Relaxed structures: Fm-3m BaSe(100) on F-43m GaSb(110)

6 cells of BaSe(100) on 5 of GaSb(110), with [01-3] along [1-11]; the film is strained by +3.4% and −2.6% in the plane and +0.1% along its normal. The learned potential PET-MAD placed the film on the substrate, for up to three pairs of terminations. DFT then relaxed up to 6 Å on each side of the interface, with the rest of the substrate held and the rest of the film rigid, and the same atoms of each slab alone.

The interface (36 Ba, 55 Ga, 55 Sb and 36 Se atoms), relaxed in r2SCAN+rVV10:
182
Lattice="-8.6404 6.1097 0 -4.3202 -12.2194 0 0 0 56" pbc="T T F"
Sb -6.486 -10.483 7.107
Sb -10.806 -4.374 7.107
Sb -6.486 -4.373 7.107
Sb -2.166 -4.373 7.107
Sb -6.486 1.736 7.107
Ga -4.328 -11.761 7.887
Ga -8.648 -5.651 7.887
Ga -4.328 -5.651 7.887
Ga -8.648 0.458 7.887
Ga -4.328 0.458 7.887
Ga -6.476 -9.193 9.445
Ga -10.796 -3.083 9.445
Ga -6.476 -3.083 9.445
Ga -2.156 -3.083 9.445
Ga -6.476 3.026 9.445
Sb -8.638 -7.652 9.572
Sb -4.317 -7.652 9.572
Sb -8.638 -1.542 9.572
Sb -4.317 -1.542 9.572
Sb -8.637 4.568 9.572
Ga -4.317 -12.205 11.715
Sb -6.477 -10.667 11.68
Ga -8.638 -6.095 11.715
Ga -4.317 -6.095 11.715
Sb -10.797 -4.557 11.68
Sb -6.477 -4.557 11.68
Sb -2.157 -4.557 11.68
Ga -8.638 0.015 11.715
Ga -4.317 0.015 11.715
Sb -6.477 1.552 11.68
Ga -6.48 -9.165 13.861
Sb -8.64 -7.637 13.861
Sb -4.32 -7.637 13.861
Ga -10.801 -3.055 13.861
Ga -6.48 -3.055 13.861
Ga -2.16 -3.055 13.861
Sb -8.64 -1.527 13.861
Sb -4.32 -1.527 13.861
Ga -6.48 3.055 13.861
Sb -8.64 4.582 13.861
Ga -8.64 -6.11 16.021
Ga -4.32 -6.11 16.021
Sb -10.801 -4.582 16.021
Sb -6.48 -4.582 16.021
Sb -2.16 -4.582 16.021
Ga -8.64 0 16.021
Ga -4.32 0 16.021
Ga 0 0 16.021
Sb -6.48 1.527 16.021
Sb -2.16 1.527 16.021
Ga -6.48 -9.165 18.181
Sb -8.64 -7.637 18.181
Sb -4.32 -7.637 18.181
Ga -10.801 -3.055 18.181
Ga -6.48 -3.055 18.181
Ga -2.16 -3.055 18.181
Sb -8.64 -1.527 18.181
Sb -4.32 -1.527 18.181
Ga -6.48 3.055 18.181
Sb -8.64 4.582 18.181
Ga -8.64 -6.11 20.341
Ga -4.32 -6.11 20.341
Sb -10.801 -4.582 20.341
Sb -6.48 -4.582 20.341
Sb -2.16 -4.582 20.341
Ga -8.64 0 20.341
Ga -4.32 0 20.341
Ga 0 0 20.341
Sb -6.48 1.527 20.341
Sb -2.16 1.527 20.341
Ga -6.48 -9.165 22.502
Sb -8.64 -7.637 22.502
Sb -4.32 -7.637 22.502
Ga -10.801 -3.055 22.502
Ga -6.48 -3.055 22.502
Ga -2.16 -3.055 22.502
Sb -8.64 -1.527 22.502
Sb -4.32 -1.527 22.502
Ga -6.48 3.055 22.502
Sb -8.64 4.582 22.502
Ga -12.95 -6.089 24.633
Ga -8.627 -6.081 24.628
Ga -4.326 -6.086 24.639
Sb -6.496 1.504 24.64
Sb -2.168 1.512 24.65
Sb -2.152 -4.584 24.668
Sb -10.791 -4.546 24.695
Sb -6.48 -4.545 24.669
Ga -8.65 -0.04 24.727
Ga -4.33 -0.02 24.672
Sb -8.611 -7.702 26.732
Ga -6.434 -9.223 26.831
Sb -4.316 -7.656 26.782
Sb -4.345 -1.579 26.848
Ga -6.478 3.038 26.779
Sb -8.666 4.532 26.756
Ga -6.572 -3.08 26.886
Ga -2.188 -3.133 26.888
Ga -10.755 -3.028 26.896
Sb -8.642 -1.439 27.003
Ga -4.324 -11.791 28.403
Ga -8.656 -5.727 28.418
Ga -4.35 -5.687 28.499
Ga -4.294 0.46 28.511
Sb -6.451 1.793 29.068
Sb -6.439 -10.463 29.211
Sb -10.803 -4.436 29.167
Sb -6.532 -4.4 29.214
Sb -2.191 -4.392 29.221
Ga -8.559 0.17 29.223
Se -8.096 -0.723 31.516
Ba -8.979 -3.845 32.301
Ba -4.482 -1.896 32.285
Ba -4.613 -11.912 32.426
Ba -6.798 -7.958 32.375
Se -9.997 -6.867 32.411
Se -3.59 -8.85 32.502
Ba -2.561 -5.823 32.465
Se -3.645 1.181 32.518
Ba -6.793 2.36 32.482
Se -5.703 -4.886 32.591
Se -1.322 -2.739 32.559
Se -8.952 -3.768 35.637
Se -4.705 -1.778 35.62
Se -4.616 -11.944 35.704
Ba -3.568 -8.89 35.709
Se -6.82 -7.903 35.691
Ba -10.023 -6.853 35.688
Se -2.414 -5.847 35.716
Ba -5.738 -4.845 35.741
Ba -1.409 -2.765 35.737
Ba -3.556 1.26 35.713
Se -6.812 2.277 35.728
Ba -7.878 -0.753 35.781
Ba -4.64 -11.954 39.014
Se -3.56 -8.9 39.014
Ba -6.8 -7.881 39.014
Se -10.04 -6.863 39.014
Ba -2.48 -5.845 39.014
Se -5.72 -4.827 39.014
Ba -8.96 -3.808 39.014
Se -1.4 -2.79 39.014
Ba -4.64 -1.772 39.014
Se -7.88 -0.753 39.014
Se -3.56 1.283 39.014
Ba -6.8 2.302 39.014
Se -4.64 -11.954 42.323
Ba -3.56 -8.9 42.323
Se -6.8 -7.881 42.323
Ba -10.04 -6.863 42.323
Se -2.48 -5.845 42.323
Ba -5.72 -4.827 42.323
Se -8.96 -3.808 42.323
Ba -1.4 -2.79 42.323
Se -4.64 -1.772 42.323
Ba -7.88 -0.753 42.323
Ba -3.56 1.283 42.323
Se -6.8 2.302 42.323
Ba -4.635 -11.956 45.638
Se -3.561 -8.897 45.632
Ba -6.795 -7.883 45.638
Se -10.041 -6.861 45.632
Ba -2.474 -5.846 45.638
Se -5.721 -4.824 45.632
Ba -8.955 -3.809 45.638
Se -1.401 -2.787 45.632
Ba -4.635 -1.773 45.638
Se -7.881 -0.751 45.632
Se -3.561 1.286 45.632
Ba -6.795 2.3 45.638
Se -4.636 -11.956 48.888
Ba -3.556 -8.903 48.863
Se -6.796 -7.883 48.888
Ba -10.037 -6.867 48.863
Se -2.476 -5.846 48.888
Ba -5.716 -4.83 48.863
Se -8.957 -3.81 48.888
Ba -1.396 -2.793 48.863
Se -4.636 -1.773 48.888
Ba -7.877 -0.757 48.863
Ba -3.556 1.28 48.863
Se -6.796 2.3 48.888

The strained slab of Fm-3m BaSe(100) alone (36 Ba and 36 Se atoms), relaxed in r2SCAN+rVV10:
72
Lattice="-8.6404 6.1097 0 -4.3202 -12.2194 0 0 0 30.24" pbc="T T F"
Ba -4.636 -11.953 6.926
Se -3.556 -8.896 6.901
Ba -6.796 -7.88 6.926
Se -10.036 -6.86 6.901
Ba -2.475 -5.843 6.926
Se -5.716 -4.823 6.901
Ba -8.956 -3.807 6.926
Se -1.395 -2.787 6.901
Ba -4.636 -1.77 6.926
Se -7.876 -0.75 6.901
Se -3.555 1.286 6.901
Ba -6.796 2.303 6.926
Ba -3.558 -8.895 10.15
Ba -10.038 -6.859 10.15
Ba -5.718 -4.822 10.15
Ba -1.398 -2.786 10.15
Ba -7.878 -0.749 10.15
Ba -3.558 1.288 10.15
Se -4.64 -11.949 10.156
Se -6.8 -7.875 10.156
Se -2.479 -5.839 10.156
Se -8.96 -3.802 10.156
Se -4.639 -1.766 10.156
Se -6.8 2.308 10.156
Ba -4.639 -11.949 13.465
Se -3.559 -8.894 13.465
Ba -6.8 -7.876 13.465
Se -10.04 -6.857 13.465
Ba -2.479 -5.839 13.465
Se -5.72 -4.821 13.465
Ba -8.96 -3.803 13.465
Se -1.399 -2.784 13.465
Ba -4.639 -1.766 13.465
Se -7.88 -0.748 13.465
Se -3.559 1.289 13.465
Ba -6.8 2.307 13.465
Se -4.639 -11.949 16.774
Ba -3.559 -8.894 16.774
Se -6.8 -7.876 16.774
Ba -10.04 -6.857 16.774
Se -2.479 -5.839 16.774
Ba -5.72 -4.821 16.774
Se -8.96 -3.803 16.774
Ba -1.399 -2.784 16.774
Se -4.639 -1.766 16.774
Ba -7.88 -0.748 16.774
Ba -3.559 1.289 16.774
Se -6.8 2.307 16.774
Ba -4.634 -11.95 20.089
Se -3.56 -8.892 20.084
Ba -6.794 -7.877 20.089
Se -10.041 -6.855 20.084
Ba -2.474 -5.84 20.089
Se -5.72 -4.818 20.084
Ba -8.954 -3.804 20.089
Se -1.4 -2.782 20.084
Ba -4.634 -1.767 20.089
Se -7.88 -0.745 20.084
Se -3.56 1.291 20.084
Ba -6.794 2.306 20.089
Se -4.636 -11.951 23.339
Ba -3.556 -8.898 23.314
Se -6.796 -7.877 23.339
Ba -10.036 -6.861 23.314
Se -2.476 -5.841 23.339
Ba -5.716 -4.824 23.314
Se -8.956 -3.804 23.339
Ba -1.396 -2.788 23.314
Se -4.636 -1.768 23.339
Ba -7.876 -0.751 23.314
Ba -3.556 1.285 23.314
Se -6.796 2.306 23.339
